Relaxed structures: NbB2 on InAlAs2(001)

The contact is strained to fit the semiconductor's face, in one or more orientations, and the learned potential PET-MAD chose the terminations. DFT then relaxed each cell, with the semiconductor's middle held.

A periodic cell with two interfaces (Al24As57B100In25Nb60), relaxed in r2SCAN:
266
Lattice="4.1556 8.3112 0 -8.3112 8.3112 0 -1.33 -1.0163 41.1461" pbc="T T T"
As -2.078 4.156 0
As 2.078 4.156 0
As -6.233 8.311 0
As -2.078 8.311 0
As 2.078 8.311 0
As -2.078 12.467 0
In -2.078 2.078 1.603
In -6.233 6.233 1.603
In -2.078 6.233 1.603
In 2.078 6.233 1.603
In -6.233 10.389 1.603
In -2.078 10.389 1.603
As 0 2.078 3.206
As -4.156 6.233 3.206
As 0 6.233 3.206
As -4.156 10.389 3.206
As 0 10.389 3.206
As -4.156 14.545 3.206
Al -4.156 4.156 4.554
Al 0 4.156 4.554
Al -8.311 8.311 4.554
Al -4.156 8.311 4.554
Al 0 8.311 4.554
Al -4.156 12.467 4.554
As -2.084 12.489 5.835
As -2.029 4.094 5.942
As -2.059 8.257 5.856
As -6.262 8.368 5.889
As 2.086 8.317 5.969
As -6.272 12.466 5.954
In -2.018 10.38 7.34
In -6.359 6.256 7.405
In -1.978 6.203 7.491
In 2.033 6.224 7.59
In -6.357 10.389 7.592
In -1.94 2.058 7.654
As -4.193 6.261 8.84
As -4.098 10.315 8.883
As -0.012 10.571 9.017
As -4.179 14.406 9.151
As -0.029 6.542 9.263
As 0.055 1.827 9.46
Al -4.108 8.265 10.205
Al -4.457 4.325 10.258
Al -3.974 12.262 10.309
Al -0.161 8.688 10.548
Al -8.113 7.985 10.774
In -0.315 5.546 11.716
As -5.895 7.695 11.688
As -2.285 8.698 11.711
Al 0.263 2.391 11.964
As -2.119 12.375 12.036
As -3.146 5.001 12.206
As 2.567 6.563 12.211
As 1.554 9.803 12.176
As -5.341 11.359 12.152
Nb -5.269 6.072 13.718
Nb -3.103 10.309 13.705
Nb -0.682 0.306 13.771
Nb -1.505 3.611 13.818
Nb 1.43 4.435 13.841
Nb -2.281 6.99 13.768
Nb 0.609 7.776 13.794
Nb -6.079 9.376 13.755
Nb -0.218 11.169 13.788
Nb -3.994 13.52 13.792
B 0.388 2.36 14.575
B -0.454 5.7 14.617
B 2.464 6.517 14.618
B -7.108 7.33 14.579
B -4.183 8.191 14.576
B -1.268 9.052 14.588
B 1.631 9.865 14.647
B -3.36 4.878 14.669
B -5.017 11.497 14.656
B -2.108 12.34 14.681
B -1.062 1.949 15.484
B -4.806 4.437 15.512
B -1.896 5.28 15.497
B 1.002 6.121 15.485
B -5.638 7.75 15.451
B -2.731 8.63 15.452
B 0.178 9.456 15.473
B -6.481 11.094 15.49
B -3.57 11.937 15.506
B -4.399 15.24 15.467
Nb -0.031 4.027 16.418
Nb -3.776 6.516 16.4
Nb -0.864 7.387 16.407
Nb 2.045 8.187 16.434
Nb -7.51 8.999 16.395
Nb -4.598 9.861 16.398
Nb -1.687 10.687 16.422
Nb -5.438 13.195 16.447
Nb -2.532 13.998 16.424
Nb -2.938 3.193 16.453
B -1.063 1.952 17.305
B -4.808 4.449 17.319
B -1.897 5.283 17.311
B 1.004 6.117 17.307
B -5.643 7.77 17.284
B -2.733 8.609 17.287
B 0.178 9.441 17.304
B -6.476 11.091 17.303
B -3.566 11.929 17.314
B -4.396 15.252 17.297
B -2.52 1.538 18.192
B 0.386 2.363 18.193
B -3.354 4.869 18.199
B -0.447 5.7 18.192
B 2.461 6.531 18.193
B -7.099 7.362 18.185
B -4.186 8.191 18.179
B -1.279 9.02 18.189
B -5.022 11.513 18.191
B -2.108 12.344 18.2
Nb -0.655 0.292 19.109
Nb -1.48 3.621 19.106
Nb 1.419 4.444 19.105
Nb -5.225 6.13 19.099
Nb -2.32 6.941 19.101
Nb 0.588 7.78 19.109
Nb -6.053 9.428 19.096
Nb -3.151 10.266 19.099
Nb -0.239 11.09 19.11
Nb -3.976 13.592 19.109
B -2.524 1.538 19.986
B 0.383 2.369 19.981
B -3.356 4.864 19.982
B -0.447 5.698 19.983
B 2.462 6.526 19.982
B -7.098 7.361 19.98
B -4.186 8.189 19.978
B -1.28 9.021 19.983
B -5.021 11.516 19.977
B -2.107 12.346 19.983
B -1.072 1.955 20.881
B -4.809 4.452 20.877
B -1.9 5.281 20.879
B 1.006 6.108 20.877
B -5.641 7.775 20.877
B -2.734 8.605 20.878
B 0.178 9.431 20.881
B -6.477 11.099 20.873
B -3.563 11.929 20.871
B -4.396 15.255 20.878
Nb -4.6 9.863 21.748
Nb -2.94 3.21 21.756
Nb -0.035 4.032 21.754
Nb -6.682 5.692 21.76
Nb -3.772 6.52 21.759
Nb -0.864 7.355 21.757
Nb 2.047 8.188 21.762
Nb -7.514 9.019 21.759
Nb -1.688 10.681 21.756
Nb -5.433 13.174 21.756
B -1.074 1.948 22.67
B -4.808 4.45 22.673
B -1.902 5.283 22.667
B 1.003 6.114 22.667
B -5.641 7.774 22.661
B -2.733 8.604 22.669
B 0.178 9.426 22.674
B -6.477 11.098 22.66
B -3.558 11.928 22.655
B -4.396 15.258 22.669
B -5.019 11.512 23.537
B -2.104 12.343 23.546
B -2.525 1.532 23.568
B 0.377 2.371 23.551
B -3.354 4.868 23.561
B -0.449 5.702 23.559
B 2.458 6.527 23.558
B -7.095 7.359 23.555
B -4.193 8.193 23.553
B -1.272 9.014 23.562
Nb -1.478 3.611 24.427
Nb 1.424 4.469 24.424
Nb -2.323 6.965 24.413
Nb -6.05 9.432 24.431
Nb -3.151 10.268 24.411
Nb -3.982 13.581 24.42
Nb -0.65 0.295 24.451
Nb -5.233 6.137 24.452
Nb 0.591 7.759 24.468
Nb -0.24 11.074 24.457
B -5.016 11.524 25.338
B -2.522 1.507 25.411
B 0.376 2.367 25.356
B -3.361 4.873 25.374
B -0.45 5.712 25.376
B 2.461 6.512 25.394
B -7.092 7.364 25.385
B -4.202 8.206 25.388
B -1.27 9.008 25.399
B -2.104 12.339 25.352
B -4.815 4.448 26.223
B -1.901 5.293 26.246
B -2.744 8.616 26.211
B -6.468 11.102 26.184
B -3.561 11.927 26.185
B -4.385 15.209 26.214
B -1.085 1.942 26.298
B 1.015 6.081 26.289
B -5.657 7.811 26.288
B 0.19 9.405 26.307
Nb -2.96 3.231 27.035
Nb -0.015 3.995 27.009
Nb -6.683 5.709 27.08
Nb -3.768 6.537 27.092
Nb -0.89 7.337 27.123
Nb 2.074 8.105 27.118
Nb -7.507 9.067 27.087
Nb -4.62 9.927 27.074
Nb -1.713 10.68 27.093
Nb -5.427 13.106 27.054
As -1.829 5.155 28.555
As -2.81 8.633 28.603
As -3.517 12.014 28.61
As -8.315 7.268 28.872
As -6.779 11.139 28.859
As -4.409 3.093 29.21
As -5.031 5.55 29.244
As 0.647 7.55 29.286
In 0.859 5.273 30.687
In -7.586 9.268 30.742
In -3.223 13.51 30.917
In 0.604 9.563 30.978
In -3.324 8.722 31.252
In -3.38 5.938 31.367
As -1.342 1.119 32.424
As -5.431 13.532 32.42
As -1.151 5.16 32.496
As -5.555 9.348 32.482
As -1.303 9.403 32.735
As -5.492 5.189 32.776
Al 2.825 7.318 33.798
Al -5.495 11.457 33.817
Al -1.276 3.127 33.874
Al -1.242 7.242 33.922
Al -5.53 7.326 33.962
Al -1.331 11.447 34.058
As 0.78 3.137 35.236
As -3.381 7.289 35.234
As -3.343 3.139 35.266
As -7.62 7.312 35.253
As 0.815 7.289 35.255
As -3.468 11.444 35.265
In -3.408 5.217 36.848
In 0.748 5.217 36.848
In -7.563 9.373 36.848
In -3.408 9.373 36.848
In 0.748 9.373 36.848
In -3.408 13.528 36.848
As -1.33 1.062 38.451
As -5.486 5.217 38.451
As -1.33 5.217 38.451
As -5.486 9.373 38.451
As -1.33 9.373 38.451
As -5.486 13.528 38.451
Al -1.33 3.139 39.798
Al -5.486 7.295 39.798
Al -1.33 7.295 39.798
Al 2.826 7.295 39.798
Al -5.486 11.451 39.798
Al -1.33 11.451 39.798

A periodic cell with two interfaces (Al21As49B96In25Nb60), relaxed in r2SCAN:
251
Lattice="4.1556 8.3112 0 -8.3112 8.3112 0 -1.8209 1.9218 38.3584" pbc="T T T"
As -2.078 4.156 0
As 2.078 4.156 0
As -6.233 8.311 0
As -2.078 8.311 0
As 2.078 8.311 0
As -2.078 12.467 0
In -2.078 6.233 1.603
In 2.078 6.233 1.603
In -6.233 10.389 1.603
In -2.078 10.389 1.603
In 2.078 10.389 1.603
In -2.078 14.545 1.603
As 0 2.078 3.206
As -4.156 6.233 3.206
As 0 6.233 3.206
As -4.156 10.389 3.206
As 0 10.389 3.206
As -4.156 14.545 3.206
Al 0 4.156 4.554
Al -4.156 8.311 4.554
Al 0 8.311 4.554
Al -4.156 12.467 4.554
Al 0 12.467 4.554
Al -4.156 16.623 4.554
As -2.085 8.314 5.836
As -2.113 4.024 5.922
As -6.206 8.448 5.907
As -2.089 12.336 5.884
As 2.114 8.345 5.953
As -6.238 12.463 5.967
In -6.099 6.227 7.255
In -2.441 6.191 7.355
In -5.431 14.566 7.38
In -2.007 10.242 7.671
In -6.274 10.457 7.748
In 2.152 10.307 7.853
Al -4.497 6.334 9.476
Al -0.936 6.636 9.478
Al -3.454 14.765 9.526
As -3.301 8.789 9.74
As 0.164 9.188 9.695
As -8.08 9.539 9.661
As -4.869 11.695 9.744
As -1.632 4.136 9.799
As 1.641 6.239 9.77
As -1.526 11.915 9.814
Nb -5.106 13.549 11.643
Nb -1.208 2.442 11.715
Nb -2.976 5.22 11.736
Nb 0.095 5.253 11.7
Nb 1.489 8.024 11.713
Nb -1.608 8.073 11.693
Nb -6.456 10.751 11.703
Nb -3.328 10.791 11.652
Nb -0.23 10.778 11.739
Nb -1.933 13.587 11.734
Nb -7.834 8.023 11.774
Nb -4.7 7.996 11.769
B -2.866 3.402 13.247
B 0.25 3.393 13.222
B -1.485 6.179 13.229
B -3.113 7.103 13.241
B 0.013 7.087 13.234
B -6.329 8.939 13.247
B -4.843 9.869 13.225
B -1.719 9.868 13.249
B -4.942 11.709 13.236
B -6.572 12.62 13.21
B -3.459 12.636 13.228
B -3.575 14.472 13.244
B -5.196 15.392 13.247
B -1.377 4.311 13.268
B -4.603 6.177 13.274
B 1.631 6.159 13.252
B -6.243 7.098 13.268
B -0.086 8.935 13.273
B 3.019 8.913 13.26
B -3.217 8.954 13.26
B -7.959 9.844 13.274
B 1.401 9.863 13.259
B -1.837 11.725 13.269
B -0.347 12.65 13.267
Nb -1.257 2.474 14.915
Nb 0.128 5.24 14.893
Nb -2.989 5.26 14.918
Nb -7.845 8.016 14.945
Nb -4.724 8.031 14.934
Nb -1.597 8.011 14.901
Nb 1.515 8.012 14.923
Nb -6.449 10.787 14.888
Nb -3.335 10.782 14.891
Nb -0.219 10.792 14.914
Nb -5.069 13.548 14.893
Nb -1.962 13.562 14.933
B -2.866 3.402 16.534
B 0.248 3.396 16.53
B -1.374 4.322 16.544
B -4.603 6.175 16.545
B -1.484 6.172 16.536
B 1.633 6.169 16.54
B -3.11 7.099 16.545
B 0.014 7.088 16.54
B -6.336 8.945 16.547
B -0.097 8.939 16.546
B 3.019 8.937 16.544
B -3.217 8.952 16.538
B -7.953 9.862 16.547
B -4.839 9.868 16.538
B -1.719 9.865 16.536
B 1.395 9.863 16.546
B -4.952 11.717 16.534
B -1.833 11.714 16.539
B -6.569 12.632 16.534
B -3.457 12.636 16.538
B -0.338 12.639 16.543
B -3.57 14.484 16.539
B -5.186 15.395 16.549
B -6.228 7.096 16.555
Nb -1.255 2.481 18.19
Nb -2.987 5.248 18.183
Nb 0.132 5.244 18.181
Nb -7.837 8.015 18.198
Nb -4.722 8.027 18.194
Nb -1.598 8.019 18.185
Nb 1.514 8.015 18.198
Nb -6.449 10.785 18.192
Nb -3.338 10.794 18.18
Nb -0.214 10.787 18.177
Nb -5.067 13.556 18.191
Nb -1.951 13.565 18.194
B -2.864 3.402 19.82
B 0.253 3.397 19.837
B -1.372 4.322 19.834
B -4.602 6.184 19.829
B -1.477 6.169 19.819
B 1.639 6.17 19.834
B -6.226 7.106 19.843
B -3.108 7.097 19.829
B 0.017 7.087 19.833
B -3.217 8.948 19.834
B -0.092 8.939 19.83
B 3.021 8.942 19.842
B -7.953 9.861 19.84
B -4.844 9.869 19.837
B -1.721 9.867 19.819
B 1.398 9.863 19.833
B -4.95 11.718 19.83
B -1.832 11.722 19.828
B -6.565 12.63 19.836
B -3.453 12.642 19.834
B -0.34 12.644 19.823
B -3.566 14.493 19.832
B -6.338 8.947 19.85
B -5.18 15.407 19.853
Nb -2.983 5.248 21.436
Nb -3.337 10.813 21.437
Nb -0.207 10.787 21.439
Nb -1.25 2.469 21.458
Nb 0.134 5.24 21.457
Nb -7.834 8.024 21.506
Nb -4.734 8.029 21.48
Nb -1.605 8.025 21.457
Nb 1.517 8.015 21.488
Nb -6.444 10.785 21.473
Nb -5.062 13.551 21.458
Nb -1.955 13.587 21.457
B -2.865 3.398 23.085
B -1.36 4.293 23.111
B -4.615 6.197 23.104
B -1.478 6.163 23.087
B -3.122 7.1 23.105
B 0.008 7.08 23.106
B -0.099 8.942 23.106
B -3.228 8.97 23.113
B -7.951 9.858 23.148
B -4.837 9.87 23.126
B -1.727 9.857 23.076
B 1.403 9.856 23.096
B -4.929 11.713 23.129
B -1.823 11.758 23.085
B -6.583 12.618 23.138
B -0.342 12.65 23.091
B -3.448 12.654 23.141
B -6.677 14.474 23.137
B -3.552 14.495 23.13
B -6.223 7.12 23.191
B -6.328 8.941 23.201
B -8.057 11.692 23.159
B -5.187 15.401 23.176
B -5.277 17.242 23.164
Nb -3.003 5.249 24.539
Nb -0.231 10.789 24.543
Nb -1.61 7.983 24.593
Nb -3.278 10.787 24.576
Nb -5.066 13.56 24.598
Nb -1.288 2.447 24.711
Nb 0.1 5.257 24.652
Nb -7.86 8.02 24.721
Nb -4.633 8.005 24.698
Nb 1.441 8.055 24.664
Nb -6.398 10.752 24.71
Nb -1.944 13.616 24.727
As -0.21 6.982 26.538
As -4.29 6.025 26.634
As -7.983 10.01 26.619
As 1.095 9.966 26.605
As -3.727 14.137 26.715
As -4.53 10.34 26.75
In -1.481 11.622 26.953
In -6.702 12.729 27.012
In -1.846 4.254 27.087
In -3.949 8.159 28.109
In -3.838 16.306 28.227
In 0.355 8.353 28.633
In -3.93 12.306 28.827
As -1.457 12.187 29.648
As -1.397 4.062 29.656
As -6.363 12.389 29.688
As -5.942 8.124 29.819
As -1.933 8.215 29.821
As -5.802 16.462 29.955
Al -1.809 2.07 31.047
Al -1.829 6.022 31.028
Al -5.919 6.018 31.069
Al -6.07 10.249 31.074
Al -1.857 10.26 31.162
Al -6.015 14.361 31.19
As -3.876 6.062 32.444
As 0.264 10.236 32.442
As -3.974 10.264 32.437
As -3.865 14.347 32.429
As 0.205 6.092 32.478
As -8.094 10.249 32.471
In -3.899 4 34.06
In -8.054 8.155 34.06
In -3.899 8.155 34.06
In 0.257 8.155 34.06
In -8.054 12.311 34.06
In -3.899 12.311 34.06
As -1.821 4 35.663
As -5.976 8.155 35.663
As -1.821 8.155 35.663
As -5.976 12.311 35.663
As -1.821 12.311 35.663
As -5.976 16.467 35.663
Al -1.821 1.922 37.011
Al -5.977 6.077 37.011
Al -1.821 6.077 37.011
Al -5.976 10.233 37.011
Al -1.821 10.233 37.011
Al -5.976 14.389 37.011

A periodic cell with two interfaces (Al24As52B96In24Nb49), relaxed in r2SCAN:
245
Lattice="8.3112 0 0 0 12.4669 0 -3.3298 -3.9175 37.5214" pbc="T T T"
As 2.078 0 0
As 6.233 0 0
As 2.078 4.156 0
As 6.233 4.156 0
As 2.078 8.311 0
As 6.233 8.311 0
In 2.078 2.078 1.603
In 6.233 2.078 1.603
In 2.078 6.233 1.603
In 6.233 6.233 1.603
In 2.078 10.389 1.603
In 6.233 10.389 1.603
As 0 2.078 3.206
As 4.156 2.078 3.206
As 0 6.233 3.206
As 4.156 6.233 3.206
As 0 10.389 3.206
As 4.156 10.389 3.206
Al 0 0 4.554
Al 4.156 0 4.554
Al 0 4.156 4.554
Al 4.156 4.156 4.554
Al 0 8.311 4.554
Al 4.156 8.311 4.554
As 2.075 -0.017 5.906
As 6.234 0.031 5.941
As 6.235 4.118 5.94
As 2.075 4.166 5.904
As 2.072 8.308 5.91
As 6.237 8.308 5.88
In 2.085 2.075 7.474
In 2.051 6.236 7.526
In 6.241 6.239 7.481
In 2.051 10.378 7.526
In 6.242 10.375 7.48
In 6.23 2.075 7.632
As 4.165 6.248 9.081
As -0.037 6.286 9.142
As -0.037 10.336 9.142
As 4.166 10.345 9.076
As 0.091 2.079 9.183
As 4.062 2.067 9.21
Al 4.17 -0.083 10.493
Al 0.086 -0.047 10.497
Al 0.081 4.205 10.499
Al 4.175 4.207 10.501
Al 4.332 8.296 10.532
Al -0.102 8.311 10.679
As 2.106 -0.633 11.792
As 6.267 0.38 11.791
As 6.271 3.733 11.793
As 2.104 4.794 11.797
As 6.182 6.852 11.817
As 2.14 8.314 11.802
As 6.179 9.762 11.815
B 0.888 -1.017 13.621
B 5.045 0.494 13.612
B 5.041 3.642 13.607
B 0.886 5.152 13.61
B 5.029 6.76 13.57
B 0.88 8.3 13.579
B 5.029 9.847 13.571
B 0.939 2.068 13.691
Nb 6.896 -1.043 14.049
Nb 6.887 2.068 13.977
Nb 6.895 5.182 14.04
Nb 2.715 6.713 13.956
Nb 6.908 8.3 14.025
Nb 2.714 9.891 13.956
Nb 2.722 0.543 14.078
B 4.495 2.067 14.116
Nb 2.725 3.592 14.078
B 4.505 -1.055 14.203
B 0.353 0.527 14.21
B 0.353 3.608 14.213
B 4.505 5.192 14.202
B 0.363 6.729 14.18
B 4.501 8.303 14.224
B 0.362 9.873 14.182
B 3.439 -1.039 15.693
B -0.722 0.508 15.703
B 3.455 2.066 15.723
B -0.721 3.628 15.703
B 3.439 5.175 15.689
B -0.711 6.742 15.686
B 3.431 8.303 15.672
B -0.711 9.862 15.69
Nb 1.079 8.302 16.01
Nb 1.073 -1.062 16.061
Nb 5.231 0.509 16.054
Nb 1.071 2.067 16.099
Nb 5.233 3.62 16.05
Nb 1.072 5.195 16.06
Nb 5.234 6.745 16.061
Nb 5.232 9.858 16.059
B -1.286 -1.048 16.408
B 2.868 0.512 16.418
B -1.291 2.067 16.392
B 2.867 3.623 16.415
B -1.286 5.183 16.402
B 2.866 6.74 16.375
B -1.294 8.304 16.391
B 2.865 9.862 16.377
B 5.91 -1.045 17.793
B 1.754 0.507 17.806
B 5.912 2.067 17.796
B 1.759 3.628 17.81
B 5.91 5.179 17.786
B 1.75 6.745 17.773
B 5.914 8.305 17.783
B 1.753 9.858 17.777
Nb 3.553 -1.038 18.169
Nb -0.594 0.508 18.176
Nb 3.559 2.063 18.197
Nb -0.6 3.629 18.178
Nb 3.555 5.182 18.156
Nb -0.599 6.742 18.161
Nb 3.558 8.3 18.163
Nb -0.595 9.863 18.178
B 1.197 -1.053 18.495
B 5.355 0.511 18.501
B 1.196 2.065 18.517
B 5.355 3.621 18.496
B 1.197 5.189 18.492
B 5.356 6.745 18.486
B 1.196 8.302 18.48
B 5.356 9.862 18.492
B 0.083 -1.047 19.898
B 4.24 0.507 19.905
B 0.082 2.065 19.92
B 4.237 3.622 19.901
B 0.083 5.184 19.894
B 4.239 6.742 19.877
B 0.081 8.301 19.892
B 4.232 9.864 19.895
Nb 6.034 -1.045 20.239
Nb 6.044 2.071 20.249
Nb 6.035 5.176 20.218
Nb 1.876 6.735 20.211
Nb 6.031 8.308 20.222
Nb 1.877 9.86 20.231
Nb 1.88 0.516 20.253
Nb 1.888 3.621 20.25
B 3.684 -1.048 20.62
B -0.477 0.509 20.622
B 3.686 2.066 20.623
B -0.469 3.619 20.628
B 3.684 5.175 20.597
B -0.473 6.747 20.602
B 3.686 8.311 20.597
B -0.469 9.862 20.609
B 2.567 -1.044 22.027
B -1.591 0.513 22.03
B 2.562 2.056 22.018
B -1.595 3.62 22.029
B 2.561 5.184 21.982
B -1.591 6.734 21.988
B 2.561 8.301 21.968
B -1.591 9.87 21.991
Nb 0.198 -1.037 22.341
Nb 4.363 0.514 22.347
Nb 4.353 3.622 22.335
Nb 0.195 5.173 22.338
Nb 4.356 6.737 22.291
Nb 0.206 8.295 22.328
Nb 4.362 9.864 22.341
Nb 0.203 2.07 22.393
B 6.142 -1.04 22.73
B 1.998 0.511 22.731
B 2.006 3.618 22.717
B 6.153 5.173 22.707
B 1.972 6.741 22.66
B 6.155 8.303 22.689
B 1.994 9.861 22.708
B 6.159 2.075 22.757
B 0.897 3.629 24.107
B 5.058 8.287 24.149
B 5.08 5.199 24.196
B 0.891 6.747 24.17
B 0.907 9.855 24.202
B 5.056 -1.045 24.268
B 0.916 0.497 24.3
B 5.072 2.066 24.266
Nb 2.679 5.218 24.345
Nb -1.489 6.772 24.337
Nb 2.664 8.265 24.293
Nb -1.468 9.851 24.331
Nb 2.681 -1.076 24.396
Nb -1.48 0.486 24.424
Nb 2.695 2.074 24.41
Nb -1.459 3.651 24.454
B 0.348 -1.067 24.726
B 4.499 6.746 24.676
B 4.46 0.514 24.75
B 4.546 3.654 24.798
B 0.358 5.195 24.792
B 4.574 9.827 24.829
B 0.364 2.068 24.881
B 0.4 8.302 24.857
Nb 0.937 3.648 26.429
As 3.447 9.499 26.431
As -0.782 8.374 26.494
As 3.497 3.967 26.557
In -1.316 -1.195 27.025
In 3.021 6.783 27.033
In -1.508 1.95 27.072
In -1.328 5.691 27.142
In 2.865 1.453 27.445
In 2.795 -1.161 28.07
As 0.884 6.359 28.692
As 0.659 2.33 28.838
As 5.003 6.445 28.806
As 0.494 -1.811 28.983
As 5.185 -1.749 29.019
As 4.962 2.244 28.958
Al 0.842 4.406 30.228
Al 4.936 4.395 30.21
Al 0.766 8.471 30.163
Al 5.037 8.533 30.202
Al 0.743 0.253 30.297
Al 5.032 0.257 30.386
As 2.894 8.539 31.531
As 2.868 0.246 31.618
As -1.268 4.407 31.579
As 2.894 4.378 31.614
As -1.243 8.519 31.618
As -1.241 0.266 31.717
In -1.252 -1.84 33.223
In 2.904 -1.84 33.223
In -1.252 2.316 33.223
In 2.904 2.316 33.223
In -1.252 6.472 33.223
In 2.904 6.472 33.223
As 0.826 -1.84 34.826
As 4.981 -1.84 34.826
As 0.826 2.316 34.826
As 4.981 2.316 34.826
As 0.826 6.472 34.826
As 4.981 6.472 34.826
Al 0.826 0.238 36.174
Al 4.981 0.238 36.174
Al 0.826 4.394 36.174
Al 4.981 4.394 36.174
Al 0.826 8.549 36.174
Al 4.981 8.549 36.174

A periodic cell with two interfaces (Al20As46B79In20Nb48), relaxed in r2SCAN:
213
Lattice="4.1556 8.3112 0 -8.3112 4.1556 0 2.5411 1.3745 40.0485" pbc="T T T"
As -6.233 4.156 0
As -2.078 4.156 0
As 2.078 4.156 0
As -2.078 8.311 0
As 2.078 8.311 0
In -2.078 2.078 1.603
In -6.233 6.233 1.603
In -2.078 6.233 1.603
In 2.078 6.233 1.603
In -2.078 10.389 1.603
As 0 2.078 3.206
As -4.156 6.233 3.206
As 0 6.233 3.206
As -4.156 10.389 3.206
As 0 10.389 3.206
Al -4.156 4.156 4.554
Al 0 4.156 4.554
Al -4.156 8.311 4.554
Al 0 8.311 4.554
Al 4.156 8.311 4.554
As -6.211 4.128 5.898
As 2.105 4.108 5.916
As -2.106 4.195 5.916
As -2.1 8.329 5.899
As 2.078 8.307 5.886
In -2.211 2.085 7.468
In -6.069 6.171 7.534
In 2.206 6.216 7.469
In -2.246 6.285 7.535
In -2.08 10.384 7.537
As -0.002 2.003 8.858
As -0.003 6.29 8.862
As -4.102 10.326 9.218
As -0.058 10.434 9.218
As -4.158 6.224 9.389
Al -0.005 4.145 10.042
Al 0.134 8.246 10.341
Al 4.008 8.358 10.336
Al -4.106 4.121 10.887
Al -4.215 8.324 10.885
As -1.804 3.604 11.49
As 1.795 4.674 11.493
As 2.072 8.291 11.958
As -7.12 5.343 12.149
As -1.205 7.09 12.147
As -2.081 10.373 12.16
Nb -1.128 2.061 13.552
Nb 2.122 3.166 13.611
Nb -5.195 4.164 13.598
Nb -2.131 5.109 13.608
Nb 1.114 6.219 13.552
Nb 4.153 7.29 13.578
Nb -3.125 8.27 13.597
Nb -0.004 9.297 13.58
B -3.16 3.077 14.346
B 3.15 5.201 14.344
B 1.024 1.04 14.405
B -0.004 4.137 14.386
B -4.16 6.217 14.35
B -1.033 7.237 14.405
B -2.082 10.372 14.377
B 2.074 8.294 14.467
B -1.57 3.597 15.273
B 1.562 4.681 15.271
B -5.712 5.696 15.286
B -2.608 6.736 15.286
B 0.506 7.788 15.284
B 3.64 8.802 15.28
B -3.634 9.871 15.265
B -0.531 10.87 15.267
Nb 0.508 2.574 16.172
Nb -3.647 4.635 16.187
Nb -0.52 5.701 16.172
Nb 2.608 6.742 16.196
Nb -4.669 7.796 16.188
Nb -1.572 8.823 16.192
Nb 1.543 9.848 16.195
Nb -2.595 11.92 16.189
B -1.568 3.614 17.07
B 1.559 4.663 17.067
B -5.713 5.703 17.07
B -2.609 6.728 17.072
B 0.508 7.768 17.074
B 3.64 8.82 17.076
B -3.635 9.858 17.068
B -0.528 10.888 17.069
B 1.041 1.019 17.967
B -3.121 3.093 17.973
B -0.005 4.138 17.963
B 3.112 5.184 17.971
B -4.162 6.219 17.969
B -1.052 7.259 17.968
B 2.074 8.293 17.973
B -2.082 10.373 17.968
Nb -1.045 2.073 18.868
Nb 2.065 3.106 18.863
Nb -5.19 4.127 18.871
Nb -2.08 5.17 18.864
Nb 1.033 6.203 18.866
Nb 4.152 7.243 18.871
Nb -3.131 8.307 18.873
Nb -0.006 9.347 18.869
B 1.042 1.017 19.742
B -3.121 3.1 19.748
B -0.004 4.139 19.742
B 3.11 5.177 19.745
B -4.163 6.224 19.743
B -1.048 7.262 19.744
B 2.072 8.287 19.748
B -2.083 10.373 19.745
B -1.564 3.623 20.645
B 1.552 4.656 20.641
B -5.718 5.696 20.641
B -2.602 6.746 20.648
B 0.512 7.777 20.65
B 3.635 8.803 20.648
B -0.52 10.895 20.64
B -3.642 9.854 20.65
Nb 0.505 2.582 21.524
Nb -3.636 4.665 21.522
Nb -0.522 5.69 21.521
Nb 2.592 6.73 21.517
Nb -4.677 7.783 21.525
Nb -1.566 8.828 21.516
Nb 1.556 9.852 21.521
Nb -2.596 11.923 21.521
B -1.562 3.621 22.42
B 1.554 4.652 22.411
B -5.722 5.7 22.41
B -2.604 6.762 22.434
B 0.513 7.776 22.423
B 3.637 8.79 22.434
B -3.643 9.853 22.428
B -0.521 10.899 22.414
B -3.118 3.106 23.305
B -0.002 4.137 23.31
B 3.111 5.172 23.331
B -4.161 6.225 23.315
B -1.043 7.269 23.322
B 2.072 8.289 23.318
B 5.191 9.325 23.313
B -2.087 10.37 23.332
Nb 2.074 3.091 24.197
Nb -2.081 5.193 24.205
Nb 1.043 6.21 24.2
Nb 4.152 7.245 24.208
Nb -3.127 8.297 24.195
Nb -0.016 9.344 24.203
Nb 3.12 10.37 24.199
Nb -1.051 12.457 24.193
B -0.01 4.136 25.103
B 3.07 5.165 25.109
B -4.163 6.23 25.102
B -1.03 7.256 25.131
B 2.066 8.293 25.113
B 5.191 9.314 25.105
B -2.032 10.4 25.109
B 1.04 11.431 25.09
B -1.561 3.626 26.031
B 1.559 4.635 26.042
B -5.724 5.694 25.97
B -2.593 6.792 25.992
B 0.523 7.759 26.034
B 3.634 8.762 25.981
B -0.523 10.937 26.016
Nb 0.486 2.589 26.773
Nb -3.623 4.656 26.77
Nb -0.433 5.669 26.809
Nb 2.537 6.694 26.756
Nb -4.683 7.76 26.792
Nb -1.517 8.864 26.804
Nb 1.502 9.884 26.768
Nb -2.6 11.939 26.805
As -5.732 5.7 28.146
As -2.444 6.574 28.179
As 3.471 8.929 28.186
As -3.703 9.836 28.156
As -0.067 9.359 28.866
In 0.368 3.839 29.453
In 0.611 11.832 29.532
In 0.566 6.968 29.658
In 4.695 7.489 30.199
In -3.663 7.912 30.226
As -1.565 3.488 31.331
As 2.341 3.512 31.378
As -1.374 11.825 31.445
As 2.453 7.532 31.514
As -1.433 7.58 31.536
Al 2.551 9.726 32.717
Al -1.662 5.482 32.804
Al -5.797 5.578 32.777
Al -1.51 9.713 32.804
Al 2.533 5.5 32.872
As -3.64 9.679 34.132
As 4.601 9.688 34.125
As -3.732 5.537 34.151
As 0.428 5.523 34.17
As 0.532 9.699 34.159
In 0.463 3.452 35.75
In -3.692 7.608 35.75
In 0.463 7.608 35.75
In 4.619 7.608 35.75
In 0.463 11.764 35.75
As -1.615 3.452 37.353
As 2.541 3.452 37.353
As -1.615 7.608 37.353
As 2.541 7.608 37.353
As -1.615 11.764 37.353
Al -5.77 5.53 38.701
Al -1.615 5.53 38.701
Al 2.541 5.53 38.701
Al -1.615 9.686 38.701
Al 2.541 9.686 38.701
